Relaxed structures: I41/amd TbPO4(110) on Fd-3m Si(111)

3 cells of TbPO4(110) on 7 of Si(111), with [1-13] along [2-31]; the film is strained by +4.4% and −2.9% in the plane and −1.5% along its normal. The learned potential PET-MAD placed the film on the substrate, for up to three pairs of terminations. DFT then relaxed up to 6 Å on each side of the interface, with the rest of the substrate held and the rest of the film rigid, and the same atoms of each slab alone.

The interface (7 H, 96 O, 24 P, 112 Si and 24 Tb atoms), relaxed in r2SCAN+rVV10:
263
Lattice="-1.9202 9.9774 0 -7.6806 -6.6516 0 0 0 60.48" pbc="T T F"
H -5.749 -3.32 7.928
H -7.669 0.006 7.928
H -3.829 0.006 7.928
H -9.589 3.332 7.928
H -5.749 3.332 7.928
H -1.909 3.332 7.928
H -3.829 6.657 7.928
Si -5.752 -3.322 9.422
Si -7.672 0.004 9.422
Si -3.832 0.004 9.422
Si -9.592 3.33 9.422
Si -5.752 3.33 9.422
Si -1.911 3.33 9.422
Si -3.832 6.655 9.422
Si -7.673 -2.215 10.178
Si -3.833 -2.215 10.178
Si -5.753 1.111 10.178
Si -1.913 1.111 10.178
Si -7.673 4.437 10.178
Si -3.833 4.437 10.178
Si -1.912 7.763 10.178
Si -7.671 -2.214 12.527
Si -3.831 -2.214 12.527
Si -5.751 1.112 12.527
Si -1.911 1.112 12.527
Si -7.671 4.438 12.527
Si -3.831 4.438 12.527
Si -1.911 7.764 12.527
Si -7.671 -4.431 13.307
Si -5.751 -1.106 13.307
Si -1.911 -1.106 13.307
Si -7.671 2.22 13.307
Si -3.831 2.22 13.307
Si -5.751 5.546 13.307
Si -1.91 5.546 13.307
Si -7.681 -4.434 15.654
Si -5.76 -1.109 15.654
Si -1.92 -1.109 15.654
Si -7.681 2.217 15.654
Si -3.84 2.217 15.654
Si -5.76 5.543 15.654
Si -1.92 5.543 15.654
Si -5.76 -3.326 16.438
Si -7.681 0 16.438
Si -3.84 0 16.438
Si 0 0 16.438
Si -5.76 3.326 16.438
Si -1.92 3.326 16.438
Si -3.84 6.652 16.438
Si -5.76 -3.326 18.789
Si -7.681 0 18.789
Si -3.84 0 18.789
Si 0 0 18.789
Si -5.76 3.326 18.789
Si -1.92 3.326 18.789
Si -3.84 6.652 18.789
Si -7.681 -2.217 19.573
Si -3.84 -2.217 19.573
Si -5.76 1.109 19.573
Si -1.92 1.109 19.573
Si -7.681 4.434 19.573
Si -3.84 4.434 19.573
Si -1.92 7.76 19.573
Si -7.681 -2.217 21.925
Si -3.84 -2.217 21.925
Si -5.76 1.109 21.925
Si -1.92 1.109 21.925
Si -7.681 4.434 21.925
Si -3.84 4.434 21.925
Si -1.92 7.76 21.925
Si -7.681 -4.434 22.709
Si -5.76 -1.109 22.709
Si -1.92 -1.109 22.709
Si -7.681 2.217 22.709
Si -3.84 2.217 22.709
Si -5.76 5.543 22.709
Si -1.92 5.543 22.709
Si -7.681 -4.434 25.06
Si -5.76 -1.109 25.06
Si -1.92 -1.109 25.06
Si -7.681 2.217 25.06
Si -3.84 2.217 25.06
Si -5.76 5.543 25.06
Si -1.92 5.543 25.06
Si -5.76 -3.326 25.844
Si -7.681 0 25.844
Si -3.84 0 25.844
Si 0 0 25.844
Si -5.76 3.326 25.844
Si -1.92 3.326 25.844
Si -3.84 6.652 25.844
Si -7.68 -6.625 28.209
Si -5.761 -3.315 28.212
Si -7.683 -0.027 28.172
Si -3.849 -0.008 28.246
Si -5.751 3.31 28.165
Si -1.919 3.286 28.219
Si -3.856 6.653 28.178
Si -7.64 4.43 28.931
Si -3.831 4.431 28.928
Si -1.919 7.758 28.871
Si -7.713 -2.232 29.004
Si -3.828 -2.233 29.022
Si -5.797 1.108 28.957
Si -1.928 1.084 29.115
Si -1.845 7.854 31.183
Si -5.957 1.093 31.288
Si -7.522 4.343 31.25
Si -3.931 4.514 31.279
Si -3.897 -2.317 31.385
Si -7.676 -2.18 31.379
Si -1.945 1.122 31.603
Si -7.5 -4.463 31.932
Si -4.037 2.259 31.935
Si -1.981 5.641 31.928
Si -1.913 -1.225 31.981
Si -5.763 -1.091 32.107
Si -7.786 2.261 32.353
Si -5.759 5.499 32.386
O -4.677 2.555 33.642
O -6.949 -4.682 33.662
O -2.451 6.03 33.801
O -3.425 8.433 33.815
O -3.974 0.255 34.315
O -7.688 -2.407 34.383
Tb -7.666 -6.617 34.749
Tb -3.959 4.462 34.732
P -2.927 7.228 34.675
P -4.569 1.521 34.835
P -7.063 -3.669 34.869
Tb -5.821 -1.069 34.925
O -5.688 -3.337 35.502
O -5.933 1.196 35.497
O -4.056 6.647 35.533
O -1.803 7.823 35.531
O -7.9 -4.545 35.823
O -3.704 2.373 35.789
O -1.804 0.039 36.341
O -7.892 3.313 36.274
O -5.649 4.508 36.279
O -4.073 -1.195 36.449
O -2.144 4.463 36.352
O -7.552 -0.951 36.469
P -6.772 3.913 37.147
Tb -3.889 -3.316 37.176
P -2.905 -0.559 37.225
Tb -7.737 1.165 37.185
P -1.044 5.061 37.236
Tb -1.976 2.252 37.255
O -6.269 2.748 38.015
O -7.281 5.08 38.009
O -8.226 -2.759 38.108
O -2.387 -1.742 38.064
O -3.405 0.608 38.098
O -1.563 6.246 38.073
O -5.314 -2.255 38.746
O -6.316 0.108 38.749
O -9.145 2.199 38.732
O -4.405 5.629 38.733
O -0.557 1.213 38.757
O -3.394 3.289 38.757
Tb -6.775 -3.846 39.606
P -5.814 -1.075 39.601
P -0.054 0.034 39.601
Tb -4.855 1.697 39.606
P -3.894 4.468 39.601
Tb -2.935 7.24 39.606
O -6.949 -1.678 40.448
O -1.189 -0.57 40.448
O -4.68 -0.47 40.447
O -5.029 3.865 40.448
O -8.52 3.964 40.447
O -2.76 5.073 40.447
O -5.029 -3.896 41.159
O -8.87 0.538 41.159
O -3.109 1.647 41.159
O -6.599 1.745 41.161
O -0.839 2.853 41.161
O -4.679 7.288 41.161
P -3.896 -3.291 42.006
Tb -2.933 -0.521 42.001
P -7.736 1.143 42.006
P -1.976 2.252 42.006
Tb -6.774 3.913 42.001
Tb -1.013 5.022 42.001
O -4.397 -2.108 42.852
O -7.237 -0.038 42.857
O -1.476 1.071 42.857
O -8.237 2.326 42.852
O -2.477 3.435 42.852
O -5.316 5.505 42.857
O -6.274 -5.028 43.549
O -7.276 -2.665 43.548
O -4.353 0.515 43.549
O -5.356 2.878 43.548
O -2.433 6.058 43.549
O -3.436 8.421 43.548
P -6.775 -3.846 44.397
Tb -5.815 -1.075 44.402
Tb -0.054 0.034 44.402
P -4.854 1.697 44.397
Tb -3.895 4.468 44.402
P -2.934 7.24 44.397
O -7.909 -4.45 45.243
O -5.64 -3.242 45.243
O -5.989 1.093 45.243
O -3.72 2.301 45.243
O -4.069 6.636 45.243
O -1.8 7.844 45.243
O -4.069 -1.125 45.955
O -7.559 -1.027 45.957
O -1.799 0.082 45.957
O -7.91 3.31 45.955
O -2.149 4.418 45.955
O -5.639 4.516 45.957
Tb -3.893 -3.293 46.796
P -2.936 -0.52 46.802
Tb -7.733 1.142 46.796
Tb -1.973 2.25 46.796
P -6.776 3.914 46.802
P -1.016 5.023 46.802
O -8.204 -2.802 47.666
O -2.444 -1.694 47.666
O -3.429 0.655 47.662
O -6.284 2.741 47.666
O -7.269 5.089 47.662
O -1.509 6.198 47.662
O -5.329 -2.252 48.307
O -6.303 0.105 48.308
O -0.542 1.213 48.308
O -9.169 2.183 48.307
O -3.409 3.291 48.307
O -4.383 5.648 48.308
Tb -6.775 -3.845 49.203
P -5.816 -1.074 49.159
P -0.055 0.035 49.159
Tb -4.855 1.698 49.203
P -3.896 4.469 49.159
Tb -2.935 7.241 49.203
O -6.953 -1.664 50.01
O -1.193 -0.556 50.01
O -4.678 -0.484 50.01
O -5.033 3.879 50.01
O -8.518 3.95 50.01
O -2.758 5.059 50.01
O -5.082 -3.81 50.789
O -8.922 0.624 50.789
O -6.548 1.66 50.789
O -3.162 1.733 50.789
O -0.787 2.769 50.789
O -4.628 7.203 50.789
Tb -2.937 -0.522 51.442
Tb -6.778 3.913 51.442
Tb -1.017 5.021 51.442
P -3.894 -3.293 51.691
P -7.734 1.141 51.691
P -1.974 2.25 51.691
O -4.223 -2.04 52.497
O -7.402 -0.113 52.493
O -1.642 0.996 52.493
O -8.063 2.395 52.497
O -2.303 3.503 52.497
O -5.482 5.43 52.493

The strained slab of I41/amd TbPO4(110) alone (96 O, 24 P and 24 Tb atoms), relaxed in r2SCAN+rVV10:
144
Lattice="-1.9202 9.9774 0 -7.6806 -6.6516 0 0 0 32" pbc="T T F"
O -6.423 -5.1 6.694
O -7.109 -2.607 6.692
O -4.503 0.443 6.694
O -5.189 2.936 6.693
O -2.583 5.986 6.694
O -3.269 8.479 6.692
P -6.766 -3.853 7.501
P -4.846 1.69 7.501
P -2.926 7.233 7.501
Tb -5.806 -1.082 7.718
Tb -0.046 0.027 7.718
Tb -3.886 4.461 7.718
O -7.953 -4.373 8.402
O -5.58 -3.333 8.402
O -6.033 1.17 8.402
O -3.66 2.21 8.402
O -4.112 6.713 8.402
O -1.74 7.753 8.402
O -4.063 -1.118 9.176
O -7.551 -1.045 9.176
O -1.79 0.064 9.176
O -7.903 3.317 9.176
O -2.143 4.425 9.176
O -5.631 4.498 9.176
Tb -3.886 -3.299 9.993
P -2.926 -0.527 10.03
Tb -7.726 1.136 9.993
Tb -1.966 2.245 9.993
P -6.767 3.908 10.03
P -1.006 5.016 10.03
O -8.191 -2.809 10.884
O -2.431 -1.7 10.884
O -3.422 0.647 10.883
O -6.271 2.734 10.884
O -7.262 5.082 10.883
O -1.502 6.19 10.883
O -5.305 -2.253 11.538
O -6.308 0.09 11.538
O -0.547 1.199 11.538
O -9.145 2.182 11.538
O -3.385 3.29 11.538
O -4.388 5.633 11.538
Tb -6.766 -3.853 12.405
P -5.806 -1.081 12.4
P -0.045 0.028 12.4
Tb -4.846 1.69 12.405
P -3.886 4.462 12.4
Tb -2.926 7.233 12.405
O -6.941 -1.685 13.246
O -1.18 -0.576 13.246
O -4.671 -0.476 13.246
O -5.02 3.858 13.246
O -8.512 3.958 13.246
O -2.751 5.066 13.246
O -5.021 -3.902 13.958
O -8.861 0.532 13.958
O -3.101 1.641 13.958
O -6.591 1.738 13.96
O -0.83 2.847 13.96
O -4.671 7.281 13.96
P -3.887 -3.298 14.805
Tb -2.925 -0.527 14.799
P -7.728 1.137 14.805
P -1.967 2.245 14.805
Tb -6.765 3.907 14.799
Tb -1.004 5.016 14.799
O -4.389 -2.115 15.651
O -7.228 -0.044 15.655
O -1.468 1.064 15.655
O -8.229 2.32 15.651
O -2.469 3.428 15.651
O -5.308 5.499 15.655
O -6.265 -5.034 16.348
O -7.268 -2.671 16.347
O -4.345 0.509 16.348
O -5.347 2.872 16.347
O -2.425 6.052 16.348
O -3.427 8.415 16.347
P -6.766 -3.852 17.195
Tb -5.806 -1.081 17.201
Tb -0.046 0.028 17.201
P -4.846 1.691 17.195
Tb -3.886 4.462 17.201
P -2.926 7.234 17.195
O -7.901 -4.456 18.042
O -5.631 -3.248 18.041
O -5.98 1.087 18.042
O -3.711 2.295 18.041
O -4.06 6.63 18.042
O -1.791 7.838 18.041
O -4.061 -1.131 18.753
O -7.551 -1.033 18.756
O -1.791 0.075 18.756
O -7.901 3.304 18.753
O -2.141 4.412 18.753
O -5.631 4.51 18.756
Tb -3.885 -3.299 19.595
P -2.927 -0.526 19.601
Tb -7.725 1.136 19.595
Tb -1.965 2.244 19.595
P -6.768 3.908 19.601
P -1.007 5.017 19.601
O -8.196 -2.809 20.464
O -2.435 -1.7 20.464
O -3.42 0.648 20.461
O -6.276 2.734 20.464
O -7.261 5.083 20.461
O -1.5 6.191 20.461
O -5.321 -2.258 21.105
O -6.294 0.098 21.106
O -0.534 1.207 21.106
O -9.161 2.177 21.105
O -3.4 3.285 21.105
O -4.374 5.641 21.106
Tb -6.766 -3.852 22.001
P -5.807 -1.08 21.957
P -0.047 0.029 21.957
Tb -4.846 1.691 22.001
P -3.887 4.463 21.957
Tb -2.926 7.234 22.001
O -6.945 -1.671 22.809
O -1.184 -0.562 22.809
O -4.669 -0.49 22.809
O -8.51 3.944 22.809
O -5.025 3.873 22.809
O -2.749 5.053 22.809
O -5.073 -3.817 23.587
O -8.914 0.618 23.587
O -6.539 1.654 23.587
O -3.153 1.726 23.587
O -0.779 2.763 23.587
O -4.619 7.197 23.587
Tb -2.929 -0.528 24.241
Tb -6.769 3.906 24.241
Tb -1.009 5.015 24.241
P -3.886 -3.3 24.49
P -7.726 1.135 24.49
P -1.965 2.243 24.49
O -4.214 -2.046 25.296
O -7.394 -0.119 25.292
O -1.633 0.989 25.292
O -8.055 2.388 25.296
O -2.294 3.497 25.296
O -5.474 5.424 25.292
